Relaxed structures from a DFT study of Cu on Si's site at the Si core of the basal 30° Shockley partial in SiC (P63mc)

They can include metastable forms and reference structures, such as a clean host or a free molecule. Learned potentials proposed many of the starting structures, and made any amorphous part.

The defect in the perfect supercell (C448CuSi447, charge -2, net moment 1 μB), relaxed in r2SCAN:
896
Lattice="18.6574 -20.1532 -1.5388 18.6574 20.1532 1.5388 0 0 12.3107" pbc="T T T"
Si 17.774 -17.627 -0.021
C 17.755 -15.711 0.021
Si 15.993 -15.111 0.006
Si 21.323 -15.112 -0.005
C 15.986 -13.217 0.001
C 21.326 -13.218 0.004
Si 14.215 -12.595 0
Si 19.545 -12.599 -0.001
Si 24.874 -12.598 0
C 14.213 -10.697 0
C 19.546 -10.698 0.001
C 24.877 -10.701 0
Si 10.661 -10.079 0
Si 15.992 -10.079 0
Si 21.323 -10.079 0.001
Si 26.653 -10.079 0
C 10.661 -8.189 0
C 15.992 -8.187 0
C 21.323 -8.187 0
C 26.654 -8.189 0
Si 7.107 -7.558 0
Si 12.438 -7.558 0
Si 17.769 -7.559 0
Si 23.1 -7.559 0
Si 28.431 -7.557 0
C 7.111 -5.666 -0.001
C 12.439 -5.663 0
C 17.769 -5.662 0
C 23.1 -5.663 0
C 28.43 -5.664 0.001
Si 5.33 -5.039 -0.002
Si 10.661 -5.04 0
Si 15.992 -5.04 0
Si 21.323 -5.04 0
Si 26.655 -5.039 0.001
Si 31.989 -5.034 0.001
C 5.337 -3.154 -0.002
C 10.664 -3.151 -0.001
C 15.993 -3.151 0
C 21.323 -3.151 0
C 26.652 -3.151 0.001
C 31.985 -3.15 0.001
Si 3.549 -2.522 -0.003
Si 8.884 -2.52 -0.001
Si 14.215 -2.52 0
Si 19.546 -2.52 0
Si 24.878 -2.52 0
Si 30.213 -2.517 0.001
C 35.4 -0.68 0.011
C 3.565 -0.631 -0.005
C 8.889 -0.625 -0.001
C 14.216 -0.625 0
C 19.546 -0.625 0
C 24.874 -0.625 0
C 30.201 -0.624 0.001
Si 10.661 -0.002 -0.001
Si 15.992 -0.002 0
Si 21.323 -0.002 0
Si 26.654 -0.002 0.001
Si 31.99 -0.006 0.003
C 18.652 -18.26 1.535
Si 20.426 -17.64 1.528
C 15.098 -15.737 1.543
C 20.432 -15.735 1.536
Si 18.651 -15.112 1.54
C 13.325 -13.225 1.54
C 18.66 -13.217 1.544
C 23.989 -13.226 1.54
Si 16.881 -12.597 1.539
Si 22.21 -12.595 1.54
C 11.549 -10.701 1.539
C 16.88 -10.698 1.54
C 22.213 -10.697 1.541
Si 13.327 -10.078 1.539
Si 18.658 -10.079 1.539
Si 23.988 -10.078 1.539
C 7.997 -8.191 1.539
C 13.326 -8.188 1.539
C 18.657 -8.187 1.539
C 23.989 -8.188 1.539
C 29.319 -8.19 1.539
Si 9.772 -7.558 1.539
Si 15.104 -7.559 1.539
Si 20.434 -7.558 1.539
Si 25.766 -7.558 1.539
C 9.774 -5.664 1.539
C 15.104 -5.663 1.539
C 20.434 -5.662 1.539
C 25.765 -5.663 1.539
C 31.095 -5.664 1.539
Si 7.995 -5.039 1.538
Si 13.327 -5.04 1.539
Si 18.658 -5.04 1.539
Si 23.989 -5.04 1.539
Si 29.322 -5.038 1.539
C 7.999 -3.152 1.538
C 13.328 -3.151 1.539
C 18.658 -3.151 1.539
C 23.988 -3.151 1.539
C 29.318 -3.151 1.54
Si 6.217 -2.519 1.536
Si 11.55 -2.52 1.538
Si 16.881 -2.52 1.539
Si 22.212 -2.52 1.539
Si 27.544 -2.519 1.54
Si 32.881 -2.51 1.541
C 6.226 -0.625 1.537
C 11.552 -0.625 1.538
C 16.881 -0.625 1.538
C 22.21 -0.625 1.539
C 27.538 -0.625 1.54
Si 2.649 -0.005 1.523
Si 7.994 -0.002 1.537
Si 13.326 -0.002 1.538
Si 18.658 -0.002 1.539
Si 23.988 -0.002 1.539
Si 29.32 -0.003 1.541
Si 34.652 -0.011 1.514
C 2.667 1.892 1.535
C 7.998 1.888 1.538
C 13.328 1.887 1.538
C 18.658 1.886 1.539
C 23.987 1.887 1.539
C 29.316 1.888 1.541
C 34.644 1.892 1.541
Si 4.431 2.514 1.536
Si 9.771 2.517 1.538
Si 15.103 2.518 1.539
Si 20.435 2.518 1.539
Si 25.766 2.517 1.539
Si 31.101 2.515 1.54
C 4.447 4.415 1.54
C 9.774 4.413 1.539
C 15.104 4.412 1.539
C 20.434 4.412 1.539
C 25.764 4.412 1.539
C 31.094 4.414 1.54
Si 7.994 5.035 1.538
Si 13.326 5.036 1.539
Si 18.658 5.037 1.539
Si 23.989 5.036 1.539
Si 29.322 5.035 1.54
C 7.997 6.926 1.539
C 13.327 6.924 1.539
C 18.657 6.923 1.539
C 23.988 6.924 1.539
C 29.318 6.926 1.54
Si 11.549 7.556 1.539
Si 16.88 7.556 1.539
Si 22.212 7.556 1.539
Si 27.543 7.556 1.539
C 11.55 9.45 1.539
C 16.88 9.448 1.539
C 22.211 9.448 1.539
C 27.541 9.451 1.539
Si 13.327 10.076 1.539
Si 18.657 10.075 1.538
Si 23.988 10.075 1.539
C 13.326 11.961 1.539
C 18.657 11.957 1.538
C 23.99 11.959 1.538
Si 15.105 12.597 1.539
Si 20.433 12.596 1.538
C 15.103 14.485 1.539
C 20.434 14.481 1.537
Si 18.655 15.123 1.537
C 18.653 16.994 1.534
Si 16.872 17.661 1.54
C 0.947 -0.673 1.612
C 32.844 -0.621 1.56
Si 17.772 -17.64 3.071
C 17.768 -15.737 3.081
Si 15.993 -15.121 3.078
Si 21.317 -15.12 3.074
C 15.992 -13.225 3.079
C 21.324 -13.225 3.079
Si 14.217 -12.598 3.078
Si 19.546 -12.596 3.079
Si 24.875 -12.598 3.077
C 14.215 -10.7 3.078
C 19.547 -10.697 3.079
C 24.877 -10.701 3.078
Si 10.662 -10.079 3.078
Si 15.993 -10.079 3.078
Si 21.323 -10.078 3.079
Si 26.653 -10.079 3.078
C 10.662 -8.189 3.078
C 15.992 -8.188 3.078
C 21.323 -8.186 3.078
C 26.654 -8.189 3.078
Si 7.107 -7.557 3.077
Si 12.438 -7.558 3.078
Si 17.769 -7.559 3.078
Si 23.1 -7.558 3.078
Si 28.431 -7.558 3.078
C 7.109 -5.665 3.077
C 12.439 -5.663 3.078
C 17.769 -5.662 3.078
C 23.1 -5.662 3.078
C 28.43 -5.664 3.078
Si 5.328 -5.037 3.075
Si 10.661 -5.04 3.077
Si 15.992 -5.04 3.078
Si 21.323 -5.04 3.078
Si 26.655 -5.039 3.078
Si 31.987 -5.037 3.079
C 5.333 -3.152 3.076
C 10.663 -3.151 3.077
C 15.993 -3.151 3.078
C 21.323 -3.15 3.078
C 26.652 -3.151 3.078
C 31.981 -3.153 3.08
Si 3.548 -2.514 3.069
Si 8.883 -2.52 3.077
Si 14.215 -2.52 3.077
Si 19.546 -2.52 3.078
Si 24.878 -2.52 3.078
Si 30.209 -2.518 3.08
C 3.57 -0.622 3.076
C 8.889 -0.625 3.076
C 14.217 -0.625 3.077
C 19.546 -0.625 3.078
C 24.874 -0.625 3.078
C 30.193 -0.625 3.086
C 35.53 -0.628 3.076
Si 5.331 -0.002 3.076
Si 10.661 -0.002 3.077
Si 15.992 -0.002 3.077
Si 21.323 -0.002 3.078
Si 26.653 -0.002 3.079
Si 31.976 -0.002 3.082
C 5.334 1.889 3.076
C 10.663 1.887 3.077
C 15.993 1.886 3.077
C 21.322 1.887 3.078
C 26.651 1.887 3.079
C 31.978 1.89 3.083
Si 7.104 2.517 3.076
Si 12.437 2.518 3.077
Si 17.769 2.518 3.078
Si 23.1 2.518 3.078
Si 28.433 2.517 3.079
Si 33.766 2.513 3.071
C 7.11 4.414 3.078
C 12.439 4.412 3.078
C 17.769 4.411 3.078
C 23.099 4.412 3.078
C 28.429 4.413 3.079
Si 5.328 5.034 3.076
Si 10.66 5.036 3.077
Si 15.992 5.036 3.078
Si 21.323 5.037 3.078
Si 26.655 5.036 3.078
Si 31.986 5.034 3.08
C 10.662 6.925 3.078
C 15.992 6.923 3.078
C 21.323 6.923 3.078
C 26.653 6.925 3.078
Si 8.883 7.556 3.077
Si 14.215 7.556 3.078
Si 19.546 7.556 3.078
Si 24.877 7.556 3.078
Si 30.208 7.555 3.078
C 14.215 9.449 3.078
C 19.546 9.448 3.078
C 24.877 9.449 3.078
C 8.885 9.451 3.078
Si 10.661 10.075 3.078
Si 15.992 10.076 3.077
Si 21.323 10.076 3.077
Si 26.653 10.075 3.078
C 15.991 11.959 3.078
C 21.323 11.959 3.077
Si 12.44 12.597 3.078
Si 17.769 12.596 3.077
Si 23.1 12.595 3.077
C 17.768 14.481 3.077
C 23.103 14.483 3.076
Si 15.993 15.116 3.08
Si 21.323 15.114 3.073
C 15.989 16.986 3.085
C 21.33 16.987 3.073
Si 19.545 17.642 3.068
C 18.654 -18.263 4.617
Si 20.431 -17.641 4.616
C 15.102 -15.74 4.618
C 20.434 -15.739 4.616
Si 18.655 -15.122 4.618
C 13.326 -13.226 4.617
C 18.659 -13.225 4.617
C 23.989 -13.227 4.616
Si 16.882 -12.599 4.617
Si 22.21 -12.599 4.617
C 11.55 -10.701 4.617
C 16.881 -10.7 4.617
C 22.212 -10.7 4.617
Si 13.328 -10.079 4.617
Si 18.658 -10.078 4.617
Si 23.988 -10.079 4.617
C 7.996 -8.19 4.616
C 13.327 -8.189 4.617
C 18.657 -8.186 4.617
C 23.988 -8.188 4.617
C 29.318 -8.19 4.617
Si 9.772 -7.558 4.616
Si 15.104 -7.559 4.617
Si 20.434 -7.558 4.617
Si 25.765 -7.558 4.617
C 9.774 -5.664 4.616
C 15.104 -5.663 4.617
C 20.434 -5.662 4.617
C 25.765 -5.663 4.617
C 31.094 -5.665 4.617
Si 7.995 -5.038 4.616
Si 13.327 -5.04 4.616
Si 18.658 -5.04 4.617
Si 23.989 -5.04 4.617
Si 29.32 -5.039 4.617
C 7.998 -3.151 4.616
C 13.328 -3.151 4.616
C 18.658 -3.15 4.616
C 23.987 -3.151 4.617
C 29.316 -3.152 4.618
Si 6.216 -2.518 4.614
Si 11.55 -2.52 4.616
Si 16.881 -2.52 4.616
Si 22.212 -2.52 4.617
Si 27.543 -2.52 4.618
Si 32.875 -2.518 4.617
C 0.882 -0.622 4.615
C 6.227 -0.625 4.616
C 11.554 -0.625 4.615
C 16.881 -0.625 4.616
C 22.21 -0.625 4.617
C 27.535 -0.625 4.62
C 32.867 -0.625 4.62
Si 2.66 -0.005 4.606
Si 7.997 -0.002 4.616
Si 13.327 -0.002 4.616
Si 18.658 -0.002 4.616
Si 23.988 -0.002 4.617
Si 29.315 -0.002 4.62
Si 34.654 -0.004 4.61
C 2.663 1.888 4.613
C 7.999 1.887 4.616
C 13.328 1.887 4.616
C 18.658 1.886 4.616
C 23.987 1.887 4.617
C 29.315 1.888 4.619
C 34.647 1.888 4.617
Si 4.436 2.514 4.613
Si 9.771 2.517 4.616
Si 15.104 2.518 4.616
Si 20.434 2.518 4.617
Si 25.766 2.518 4.617
Si 31.098 2.517 4.618
C 4.442 4.413 4.616
C 9.775 4.413 4.616
C 15.104 4.412 4.616
C 20.434 4.412 4.617
C 25.764 4.413 4.617
C 31.092 4.415 4.619
Si 7.994 5.035 4.616
Si 13.326 5.036 4.616
Si 18.658 5.037 4.616
Si 23.989 5.036 4.617
Si 29.32 5.036 4.618
C 7.997 6.926 4.617
C 13.327 6.924 4.616
C 18.657 6.923 4.616
C 23.988 6.924 4.617
C 29.317 6.926 4.617
Si 11.549 7.556 4.616
Si 16.881 7.556 4.616
Si 22.211 7.557 4.617
Si 27.543 7.556 4.617
C 11.55 9.45 4.617
C 16.881 9.448 4.616
C 22.211 9.449 4.617
C 27.541 9.451 4.617
Si 13.327 10.075 4.616
Si 18.658 10.076 4.616
Si 23.988 10.075 4.617
C 13.326 11.961 4.617
C 18.658 11.959 4.616
C 23.989 11.961 4.617
Si 15.104 12.595 4.617
Si 20.434 12.597 4.616
C 15.101 14.482 4.619
C 20.434 14.485 4.615
Si 18.654 15.116 4.614
C 18.654 16.99 4.615
Si 16.881 17.635 4.609
Si 18.655 20.15 4.582
Si 19.539 17.64 6.146
Si 17.774 -17.643 6.166
C 17.769 -15.739 6.155
Si 15.994 -15.122 6.158
Si 21.318 -15.121 6.158
C 15.992 -13.226 6.156
C 21.324 -13.225 6.155
Si 14.217 -12.599 6.157
Si 19.546 -12.596 6.156
Si 24.875 -12.598 6.155
C 14.215 -10.7 6.156
C 19.547 -10.697 6.155
C 24.877 -10.701 6.155
Si 10.662 -10.079 6.155
Si 15.993 -10.079 6.156
Si 21.323 -10.078 6.155
Si 26.653 -10.079 6.155
C 10.662 -8.189 6.155
C 15.992 -8.188 6.155
C 21.323 -8.187 6.155
C 26.653 -8.19 6.156
Si 7.106 -7.557 6.155
Si 12.438 -7.559 6.155
Si 17.769 -7.559 6.156
Si 23.1 -7.558 6.155
Si 28.431 -7.558 6.156
C 7.108 -5.664 6.155
C 12.439 -5.663 6.155
C 17.769 -5.662 6.155
C 23.1 -5.662 6.156
C 28.429 -5.664 6.156
Si 5.328 -5.036 6.154
Si 10.661 -5.04 6.155
Si 15.992 -5.04 6.155
Si 21.323 -5.04 6.156
Si 26.654 -5.04 6.156
Si 31.986 -5.038 6.156
C 5.331 -3.151 6.154
C 10.664 -3.151 6.154
C 15.993 -3.151 6.155
C 21.323 -3.15 6.155
C 26.651 -3.151 6.156
C 31.981 -3.152 6.156
Si 3.547 -2.516 6.154
Si 8.884 -2.52 6.154
Si 14.216 -2.52 6.155
Si 19.546 -2.52 6.155
Si 24.877 -2.52 6.156
Si 30.209 -2.519 6.156
C 3.555 -0.624 6.151
C 8.892 -0.625 6.153
C 14.217 -0.625 6.155
C 19.546 -0.625 6.155
C 24.872 -0.625 6.156
C 30.203 -0.625 6.157
C 35.534 -0.625 6.156
Si 0.001 -0.002 6.153
Si 5.328 -0.003 6.153
Si 10.663 -0.002 6.154
Si 15.992 -0.002 6.155
Si 21.323 -0.002 6.155
Si 26.651 -0.002 6.157
Si 31.988 -0.003 6.158
C 5.332 1.887 6.154
C 10.664 1.887 6.154
C 15.993 1.886 6.155
C 21.322 1.886 6.155
C 26.65 1.887 6.156
C 31.982 1.888 6.157
Si 7.104 2.516 6.154
Si 12.438 2.518 6.155
Si 17.769 2.518 6.155
Si 23.1 2.518 6.156
Si 28.431 2.518 6.157
Si 33.767 2.514 6.158
C 7.108 4.413 6.155
C 12.44 4.412 6.155
C 17.769 4.411 6.155
C 23.099 4.412 6.156
C 28.428 4.414 6.157
Si 5.326 5.034 6.155
Si 10.661 5.036 6.155
Si 15.992 5.037 6.155
Si 21.323 5.037 6.155
Si 26.654 5.036 6.156
Si 31.986 5.034 6.157
C 10.662 6.925 6.155
C 15.992 6.923 6.155
C 21.323 6.923 6.155
C 26.652 6.925 6.156
Si 8.884 7.556 6.155
Si 14.215 7.556 6.155
Si 19.546 7.557 6.155
Si 24.877 7.556 6.155
Si 30.209 7.555 6.156
C 14.215 9.449 6.155
C 19.546 9.448 6.155
C 24.877 9.45 6.155
C 8.885 9.451 6.155
Si 10.661 10.075 6.155
Si 15.993 10.075 6.155
Si 21.323 10.076 6.155
Si 26.653 10.075 6.155
C 15.992 11.959 6.156
C 21.323 11.961 6.155
Si 12.439 12.596 6.155
Si 17.769 12.596 6.155
Si 23.098 12.597 6.154
C 17.767 14.483 6.156
C 23.1 14.489 6.154
Si 15.992 15.117 6.155
Si 21.319 15.119 6.152
C 15.99 17 6.157
C 21.322 17.003 6.152
C 18.656 -18.265 7.701
Si 20.428 -17.641 7.704
C 15.1 -15.739 7.694
C 20.434 -15.736 7.696
Si 18.653 -15.114 7.696
C 13.325 -13.226 7.695
C 18.66 -13.219 7.692
C 23.989 -13.226 7.693
Si 16.882 -12.597 7.696
Si 22.21 -12.596 7.693
C 11.549 -10.701 7.694
C 16.88 -10.698 7.694
C 22.213 -10.698 7.693
Si 13.327 -10.079 7.694
Si 18.658 -10.079 7.695
Si 23.988 -10.078 7.694
C 7.997 -8.19 7.693
C 13.327 -8.188 7.694
C 18.658 -8.187 7.694
C 23.989 -8.188 7.694
C 29.318 -8.19 7.694
Si 9.772 -7.558 7.694
Si 15.104 -7.559 7.694
Si 20.434 -7.559 7.694
Si 25.765 -7.558 7.694
C 9.774 -5.664 7.693
C 15.104 -5.663 7.694
C 20.434 -5.662 7.694
C 25.765 -5.663 7.695
C 31.094 -5.665 7.694
Si 7.995 -5.039 7.693
Si 13.327 -5.04 7.694
Si 18.658 -5.04 7.694
Si 23.989 -5.04 7.695
Si 29.32 -5.039 7.695
C 7.999 -3.152 7.692
C 13.328 -3.151 7.694
C 18.658 -3.151 7.694
C 23.987 -3.151 7.695
C 29.316 -3.152 7.695
Si 6.218 -2.518 7.693
Si 11.55 -2.52 7.693
Si 16.881 -2.52 7.694
Si 22.212 -2.52 7.694
Si 27.543 -2.52 7.695
Si 32.875 -2.518 7.696
C 0.884 -0.623 7.683
C 6.232 -0.625 7.687
C 11.553 -0.625 7.693
C 16.881 -0.625 7.694
C 22.21 -0.625 7.695
C 27.536 -0.625 7.694
C 32.869 -0.625 7.695
Si 2.663 -0.006 7.699
Si 7.999 -0.002 7.69
Si 13.327 -0.002 7.694
Si 18.657 -0.002 7.694
Si 23.987 -0.002 7.695
Si 29.317 -0.002 7.694
Si 34.657 -0.005 7.706
C 2.665 1.888 7.695
C 8 1.888 7.692
C 13.328 1.887 7.694
C 18.657 1.886 7.694
C 23.986 1.887 7.695
C 29.316 1.888 7.694
C 34.648 1.887 7.697
Si 4.437 2.514 7.695
Si 9.772 2.518 7.693
Si 15.104 2.518 7.694
Si 20.434 2.518 7.694
Si 25.765 2.518 7.695
Si 31.099 2.517 7.696
C 4.443 4.413 7.694
C 9.775 4.413 7.693
C 15.104 4.412 7.694
C 20.434 4.412 7.694
C 25.764 4.413 7.695
C 31.093 4.415 7.695
Si 7.995 5.035 7.693
Si 13.326 5.036 7.694
Si 18.658 5.037 7.694
Si 23.989 5.036 7.695
Si 29.32 5.035 7.695
C 7.997 6.926 7.694
C 13.327 6.924 7.694
C 18.658 6.923 7.694
C 23.988 6.924 7.694
C 29.318 6.926 7.695
Si 11.549 7.556 7.694
Si 16.881 7.556 7.694
Si 22.211 7.557 7.694
Si 27.543 7.556 7.694
C 16.881 9.448 7.694
C 22.211 9.449 7.694
C 11.55 9.45 7.694
C 27.542 9.451 7.694
Si 13.327 10.076 7.694
Si 18.658 10.076 7.694
Si 23.988 10.076 7.694
C 13.326 11.961 7.694
C 18.658 11.959 7.693
C 23.988 11.963 7.694
Si 15.105 12.596 7.694
Si 20.434 12.598 7.694
C 15.102 14.486 7.694
C 20.434 14.489 7.693
Si 18.655 15.118 7.693
C 18.657 17.001 7.692
Si 16.88 17.636 7.694
C 17.758 -15.715 9.218
Si 15.994 -15.113 9.232
Si 21.324 -15.113 9.237
C 15.988 -13.218 9.234
C 21.326 -13.218 9.229
Si 14.216 -12.596 9.234
Si 19.545 -12.599 9.236
Si 24.874 -12.598 9.233
C 14.213 -10.698 9.234
C 19.546 -10.698 9.234
C 24.877 -10.701 9.233
Si 10.661 -10.079 9.233
Si 15.993 -10.079 9.234
Si 21.322 -10.079 9.233
Si 26.653 -10.079 9.233
C 10.662 -8.189 9.233
C 15.992 -8.187 9.233
C 21.323 -8.187 9.233
C 26.654 -8.189 9.233
Si 7.107 -7.558 9.232
Si 12.438 -7.558 9.233
Si 17.769 -7.559 9.233
Si 23.1 -7.559 9.233
Si 28.431 -7.558 9.233
C 7.11 -5.665 9.232
C 12.439 -5.663 9.233
C 17.769 -5.662 9.233
C 23.1 -5.663 9.233
C 28.43 -5.664 9.234
Si 5.329 -5.037 9.233
Si 10.661 -5.04 9.232
Si 15.992 -5.04 9.233
Si 21.323 -5.04 9.233
Si 26.655 -5.039 9.234
Si 31.987 -5.037 9.233
C 5.335 -3.153 9.231
C 10.664 -3.151 9.232
C 15.993 -3.151 9.233
C 21.323 -3.151 9.233
C 26.652 -3.151 9.234
C 31.981 -3.153 9.233
Si 3.551 -2.512 9.238
Si 8.884 -2.52 9.232
Si 14.215 -2.52 9.233
Si 19.546 -2.52 9.233
Si 24.878 -2.52 9.234
Si 30.21 -2.519 9.233
C 3.583 -0.622 9.222
C 8.889 -0.625 9.231
C 14.217 -0.625 9.233
C 19.546 -0.625 9.233
C 24.874 -0.625 9.233
C 30.196 -0.625 9.229
C 35.536 -0.629 9.24
Si 5.336 -0.002 9.226
Si 10.661 -0.002 9.232
Si 15.992 -0.002 9.233
Si 21.323 -0.002 9.233
Si 26.654 -0.002 9.234
Si 31.98 -0.002 9.233
C 5.336 1.889 9.231
C 10.663 1.887 9.232
C 15.993 1.886 9.233
C 21.322 1.886 9.233
C 26.652 1.887 9.234
C 31.98 1.889 9.232
Si 7.105 2.517 9.232
Si 12.438 2.518 9.232
Si 17.769 2.518 9.233
Si 23.1 2.518 9.233
Si 28.433 2.517 9.234
Si 33.768 2.512 9.243
C 7.111 4.414 9.232
C 12.439 4.412 9.233
C 17.769 4.411 9.233
C 23.099 4.412 9.233
C 28.429 4.413 9.234
Si 5.328 5.034 9.233
Si 10.661 5.036 9.233
Si 15.992 5.036 9.233
Si 21.323 5.037 9.233
Si 26.655 5.036 9.234
Si 31.987 5.033 9.234
C 10.662 6.925 9.233
C 15.992 6.923 9.233
C 21.323 6.923 9.233
C 26.653 6.925 9.233
Si 8.883 7.556 9.233
Si 14.215 7.556 9.233
Si 19.546 7.557 9.233
Si 24.877 7.556 9.233
Si 30.209 7.555 9.234
C 14.215 9.449 9.233
C 19.546 9.448 9.233
C 24.877 9.45 9.232
C 8.885 9.451 9.233
Si 10.661 10.075 9.233
Si 15.992 10.075 9.233
Si 21.323 10.076 9.232
Si 26.653 10.075 9.233
C 15.992 11.959 9.232
C 21.323 11.961 9.232
Si 12.439 12.596 9.233
Si 17.769 12.596 9.232
Si 23.098 12.597 9.233
C 17.767 14.482 9.23
C 23.1 14.489 9.232
Si 15.993 15.116 9.233
Si 21.319 15.119 9.234
C 15.991 17 9.233
C 21.323 17.003 9.233
Si 19.54 17.64 9.239
Si 17.778 -17.63 9.259
Si 0.014 -0.014 9.266
C 0.969 -0.687 10.68
Cu 18.652 -20.092 10.76
C 18.657 -18.089 10.782
Si 20.408 -17.632 10.77
C 15.104 -15.734 10.774
C 20.458 -15.714 10.772
Si 18.658 -15.139 10.775
C 13.324 -13.225 10.773
C 18.658 -13.227 10.773
C 23.989 -13.226 10.772
Si 16.883 -12.599 10.773
Si 22.209 -12.597 10.772
C 11.549 -10.701 10.772
C 16.88 -10.698 10.772
C 22.212 -10.698 10.772
Si 13.326 -10.077 10.772
Si 18.658 -10.079 10.772
Si 23.988 -10.079 10.772
C 7.997 -8.191 10.771
C 13.326 -8.187 10.772
C 18.657 -8.187 10.772
C 23.989 -8.188 10.772
C 29.319 -8.19 10.772
Si 9.773 -7.558 10.772
Si 15.104 -7.559 10.772
Si 20.434 -7.559 10.772
Si 25.765 -7.558 10.772
C 9.775 -5.664 10.771
C 15.104 -5.662 10.772
C 20.434 -5.662 10.772
C 25.765 -5.663 10.772
C 31.095 -5.664 10.773
Si 7.995 -5.039 10.771
Si 13.327 -5.04 10.772
Si 18.658 -5.04 10.772
Si 23.989 -5.04 10.772
Si 29.322 -5.038 10.773
C 8 -3.152 10.77
C 13.328 -3.151 10.771
C 18.658 -3.151 10.772
C 23.987 -3.151 10.772
C 29.318 -3.151 10.773
Si 6.218 -2.519 10.77
Si 11.55 -2.52 10.771
Si 16.881 -2.52 10.772
Si 22.212 -2.52 10.772
Si 27.545 -2.519 10.773
Si 32.882 -2.512 10.772
C 6.227 -0.626 10.769
C 11.552 -0.625 10.771
C 16.881 -0.625 10.772
C 22.21 -0.625 10.772
C 27.538 -0.625 10.772
C 32.85 -0.622 10.758
Si 2.648 -0.013 10.768
Si 7.995 -0.002 10.77
Si 13.326 -0.002 10.771
Si 18.657 -0.002 10.772
Si 23.988 -0.002 10.772
Si 29.32 -0.003 10.773
Si 34.658 -0.014 10.804
C 2.667 1.889 10.772
C 7.999 1.888 10.771
C 13.328 1.887 10.771
C 18.657 1.886 10.772
C 23.987 1.887 10.772
C 29.317 1.888 10.773
C 34.647 1.889 10.775
Si 4.431 2.513 10.771
Si 9.771 2.517 10.771
Si 15.103 2.518 10.772
Si 20.434 2.518 10.772
Si 25.766 2.517 10.773
Si 31.101 2.515 10.774
C 4.447 4.415 10.77
C 9.775 4.413 10.771
C 15.104 4.412 10.772
C 20.434 4.412 10.772
C 25.764 4.412 10.773
C 31.094 4.414 10.773
Si 7.994 5.035 10.771
Si 13.326 5.036 10.772
Si 18.658 5.037 10.772
Si 23.989 5.036 10.772
Si 29.322 5.035 10.773
C 7.997 6.926 10.772
C 13.327 6.924 10.772
C 18.657 6.923 10.772
C 23.988 6.924 10.772
C 29.318 6.926 10.772
Si 11.549 7.556 10.772
Si 16.881 7.556 10.772
Si 22.212 7.556 10.771
Si 27.543 7.556 10.772
C 11.55 9.45 10.772
C 16.881 9.448 10.772
C 22.212 9.449 10.771
C 27.541 9.451 10.772
Si 13.327 10.075 10.772
Si 18.658 10.076 10.771
Si 23.988 10.075 10.771
C 13.326 11.961 10.772
C 18.658 11.959 10.771
C 23.989 11.961 10.77
Si 15.104 12.595 10.771
Si 20.434 12.597 10.771
C 15.101 14.482 10.77
C 20.435 14.484 10.771
Si 18.654 15.116 10.771
C 18.654 16.986 10.768
Si 16.884 17.634 10.78
Si 5.324 -0.005 12.307
C 5.333 1.888 12.309
C 10.663 1.887 12.31
C 15.993 1.886 12.31
C 21.322 1.887 12.311
C 26.652 1.887 12.311
C 31.982 1.888 12.312
Si 7.102 2.516 12.309
Si 12.437 2.518 12.31
Si 17.769 2.518 12.311
Si 23.1 2.518 12.311
Si 28.433 2.517 12.312
Si 33.771 2.514 12.313
C 7.11 4.413 12.31
C 12.439 4.412 12.31
C 17.769 4.411 12.311
C 23.099 4.412 12.311
C 28.429 4.413 12.312
Si 5.327 5.033 12.31
Si 10.66 5.036 12.31
Si 15.992 5.036 12.31
Si 21.323 5.036 12.311
Si 26.655 5.036 12.311
Si 31.99 5.034 12.312
C 10.662 6.925 12.311
C 15.992 6.923 12.31
C 21.323 6.923 12.31
C 26.653 6.925 12.311
Si 8.883 7.556 12.31
Si 14.215 7.556 12.311
Si 19.546 7.556 12.31
Si 24.877 7.556 12.311
Si 30.209 7.555 12.311
C 14.215 9.449 12.311
C 19.546 9.448 12.31
C 24.877 9.449 12.31
C 8.885 9.451 12.311
Si 10.661 10.075 12.311
Si 15.992 10.076 12.311
Si 21.323 10.076 12.31
Si 26.653 10.075 12.31
C 15.991 11.959 12.31
C 21.324 11.959 12.31
Si 12.44 12.597 12.311
Si 17.769 12.596 12.31
Si 23.1 12.594 12.31
C 17.768 14.48 12.309
C 23.105 14.481 12.309
Si 15.994 15.116 12.309
Si 21.325 15.113 12.312
C 15.989 16.986 12.305
C 21.334 16.983 12.312
Si 19.553 17.649 12.308
